Relaxed surfaces of AgPd3O4 (Pm-3n)

Miller indices refer to the conventional cell with roughly a = 5.7 Å. A slab's termination, or an adsorbate's site, needn't be the most stable one. Unless it was free, the lattice is the bulk crystal's, which may come from another functional.

A (100) slab with CO added as an adsorbate (16 Ag, 1 C, 65 O and 48 Pd atoms, net moment 6.7 μB), relaxed in r2SCAN with the first 70 atoms held:
130
Lattice="11.4734 0 0 0 11.4734 0 0 0 25.8734" pbc="T T F"
Ag 0 0.566 5.863
Ag 5.737 0.566 5.863
Pd 1.445 8.584 6.913
Pd 4.291 8.584 6.913
Pd 7.182 8.584 6.913
Pd 10.028 8.584 6.913
O 1.288 10.489 7.117
O 4.449 10.489 7.117
O 7.024 10.489 7.117
O 10.186 10.489 7.117
O 1.283 6.713 7.16
O 4.453 6.713 7.16
O 7.02 6.713 7.16
O 10.19 6.713 7.16
Pd 2.868 0.129 7.448
Pd 8.605 0.129 7.448
O 1.41 1.522 7.456
O 4.327 1.522 7.456
O 7.147 1.522 7.456
O 10.063 1.522 7.456
O 1.424 4.238 7.481
O 4.313 4.238 7.481
O 7.161 4.238 7.481
O 10.049 4.238 7.481
Pd 2.868 5.629 7.507
Pd 8.605 5.629 7.507
Ag 2.868 2.885 7.656
Ag 8.605 2.885 7.656
Pd 0 6.933 8.714
Pd 5.737 6.933 8.714
Pd 0 10.252 8.722
Pd 5.737 10.252 8.722
Pd 0 1.518 8.878
Pd 5.737 1.518 8.878
Pd 0 4.236 8.856
Pd 5.737 4.236 8.856
Ag 2.868 8.605 9.057
Ag 8.605 8.605 9.057
Pd 2.868 0 10.253
Pd 8.605 0 10.253
O 1.434 1.434 10.253
O 4.303 1.434 10.253
O 7.171 1.434 10.253
O 10.039 1.434 10.253
O 1.434 4.303 10.253
O 4.303 4.303 10.253
O 7.171 4.303 10.253
O 10.039 4.303 10.253
Pd 2.868 5.737 10.253
Pd 8.605 5.737 10.253
O 1.434 7.171 10.253
O 4.303 7.171 10.253
O 7.171 7.171 10.253
O 10.039 7.171 10.253
O 1.434 10.039 10.253
O 4.303 10.039 10.253
O 7.171 10.039 10.253
O 10.039 10.039 10.253
Ag 0 0 11.687
Ag 5.737 0 11.687
Pd 1.434 2.868 11.687
Pd 4.303 2.868 11.687
Pd 7.171 2.868 11.687
Pd 10.039 2.868 11.687
Ag 0 5.737 11.687
Ag 5.737 5.737 11.687
Pd 1.434 8.605 11.687
Pd 4.303 8.605 11.687
Pd 7.171 8.605 11.687
Pd 10.039 8.605 11.687
O 4.344 7.112 13.022
O 10.052 7.125 13.019
O 4.351 10.097 13.024
O 10.094 10.088 13.034
O 1.367 1.359 13.126
O 4.297 1.402 13.128
O 7.128 1.389 13.144
O 4.312 4.332 13.134
O 7.108 4.346 13.148
O 1.352 4.377 13.128
Pd 2.85 5.75 13.097
Pd 8.585 5.755 13.103
O 7.208 7.211 13.111
O 7.197 10.014 13.105
Pd 8.599 11.45 13.112
Pd 2.848 11.452 13.099
O 10.05 1.403 13.158
O 10.056 4.337 13.151
O 1.52 7.28 13.197
O 1.508 9.933 13.224
Ag 2.801 2.881 14.218
Ag 8.581 2.893 14.295
Pd 5.73 7.21 14.474
Pd 11.383 7.258 14.454
Ag 2.999 8.602 14.519
Pd 11.384 9.934 14.526
Pd 5.736 9.976 14.504
Pd 5.689 1.17 14.658
Pd 11.467 1.159 14.695
Pd 5.686 4.517 14.688
Pd 11.458 4.536 14.709
Ag 8.527 8.589 15.711
O 4.234 9.838 15.793
Pd 8.55 5.829 15.945
O 7.091 7.218 15.924
O 9.988 7.226 15.862
O 4.277 7.299 15.852
O 9.956 9.946 15.858
O 7.103 9.958 15.915
Pd 8.546 11.351 15.867
Pd 2.836 5.979 15.995
O 1.302 7.47 15.957
Pd 2.842 11.173 15.96
O 1.316 0.923 16.235
O 4.359 0.923 16.17
O 6.967 0.966 16.212
O 10.149 0.957 16.21
O 4.344 4.734 16.246
O 1.189 9.708 16.221
O 6.956 4.738 16.314
O 10.158 4.741 16.314
O 1.288 4.765 16.3
Pd 1.462 2.826 16.442
Pd 4.164 2.811 16.407
Pd 7.133 2.834 16.453
Pd 9.991 2.827 16.465
C 1.147 8.529 16.794
Ag 5.604 6.355 17.498
Ag 11.363 6.168 17.687
O 0.955 8.325 17.985

A (100) slab (16 Ag, 64 O and 48 Pd atoms, net moment 5.3 μB), relaxed in r2SCAN with the first 70 atoms held:
128
Lattice="11.4734 0 0 0 11.4734 0 0 0 25.8734" pbc="T T F"
Ag 0 0.566 5.863
Ag 5.737 0.566 5.863
Pd 1.445 8.584 6.913
Pd 4.291 8.584 6.913
Pd 7.182 8.584 6.913
Pd 10.028 8.584 6.913
O 1.288 10.489 7.117
O 4.449 10.489 7.117
O 7.024 10.489 7.117
O 10.186 10.489 7.117
O 1.283 6.713 7.16
O 4.453 6.713 7.16
O 7.02 6.713 7.16
O 10.19 6.713 7.16
Pd 2.868 0.129 7.448
Pd 8.605 0.129 7.448
O 1.41 1.522 7.456
O 4.327 1.522 7.456
O 7.147 1.522 7.456
O 10.063 1.522 7.456
O 1.424 4.238 7.481
O 4.313 4.238 7.481
O 7.161 4.238 7.481
O 10.049 4.238 7.481
Pd 2.868 5.629 7.507
Pd 8.605 5.629 7.507
Ag 2.868 2.885 7.656
Ag 8.605 2.885 7.656
Pd 0 6.933 8.714
Pd 5.737 6.933 8.714
Pd 0 10.252 8.722
Pd 5.737 10.252 8.722
Pd 0 1.518 8.878
Pd 5.737 1.518 8.878
Pd 0 4.236 8.856
Pd 5.737 4.236 8.856
Ag 2.868 8.605 9.057
Ag 8.605 8.605 9.057
Pd 2.868 0 10.253
Pd 8.605 0 10.253
O 1.434 1.434 10.253
O 4.303 1.434 10.253
O 7.171 1.434 10.253
O 10.039 1.434 10.253
O 1.434 4.303 10.253
O 4.303 4.303 10.253
O 7.171 4.303 10.253
O 10.039 4.303 10.253
Pd 2.868 5.737 10.253
Pd 8.605 5.737 10.253
O 1.434 7.171 10.253
O 4.303 7.171 10.253
O 7.171 7.171 10.253
O 10.039 7.171 10.253
O 1.434 10.039 10.253
O 4.303 10.039 10.253
O 7.171 10.039 10.253
O 10.039 10.039 10.253
Ag 0 0 11.687
Ag 5.737 0 11.687
Pd 1.434 2.868 11.687
Pd 4.303 2.868 11.687
Pd 7.171 2.868 11.687
Pd 10.039 2.868 11.687
Ag 0 5.737 11.687
Ag 5.737 5.737 11.687
Pd 1.434 8.605 11.687
Pd 4.303 8.605 11.687
Pd 7.171 8.605 11.687
Pd 10.039 8.605 11.687
O 1.411 1.385 13.136
O 4.326 1.385 13.136
O 7.146 1.384 13.135
O 10.064 1.384 13.135
O 1.402 4.352 13.135
O 4.335 4.352 13.135
O 7.137 4.354 13.134
O 10.073 4.353 13.134
Pd 2.868 5.775 13.095
Pd 8.605 5.775 13.095
O 1.442 7.188 13.075
O 4.296 7.186 13.074
O 7.179 7.188 13.075
O 10.033 7.186 13.074
O 1.428 10.034 13.068
O 4.307 10.033 13.069
O 7.165 10.034 13.068
O 10.044 10.033 13.069
Pd 2.868 11.432 13.097
Pd 8.605 11.431 13.097
Ag 2.868 2.876 14.258
Ag 8.605 2.875 14.253
Pd 0 7.251 14.457
Pd 5.737 7.251 14.457
Pd 0 9.957 14.483
Pd 5.737 9.957 14.483
Pd 0 1.166 14.673
Pd 5.737 1.166 14.673
Pd 0 4.528 14.676
Pd 5.736 4.528 14.676
Ag 2.868 8.604 15.681
Ag 8.605 8.605 15.681
Pd 8.605 11.343 15.849
Pd 2.868 5.854 15.912
Pd 8.605 5.854 15.911
O 1.407 7.245 15.88
O 4.329 7.245 15.88
O 7.144 7.245 15.88
O 10.066 7.245 15.88
O 1.422 9.955 15.859
O 4.315 9.955 15.859
O 7.158 9.955 15.859
O 10.052 9.955 15.859
Pd 2.868 11.343 15.85
O 1.293 0.961 16.214
O 4.443 0.96 16.214
O 7.031 0.961 16.212
O 10.179 0.961 16.212
O 1.295 4.74 16.271
O 4.442 4.74 16.271
O 7.032 4.74 16.269
O 10.178 4.74 16.269
Pd 1.46 2.832 16.44
Pd 4.277 2.832 16.44
Pd 7.199 2.832 16.437
Pd 10.011 2.832 16.437
Ag 0 6.315 17.493
Ag 5.737 6.315 17.493
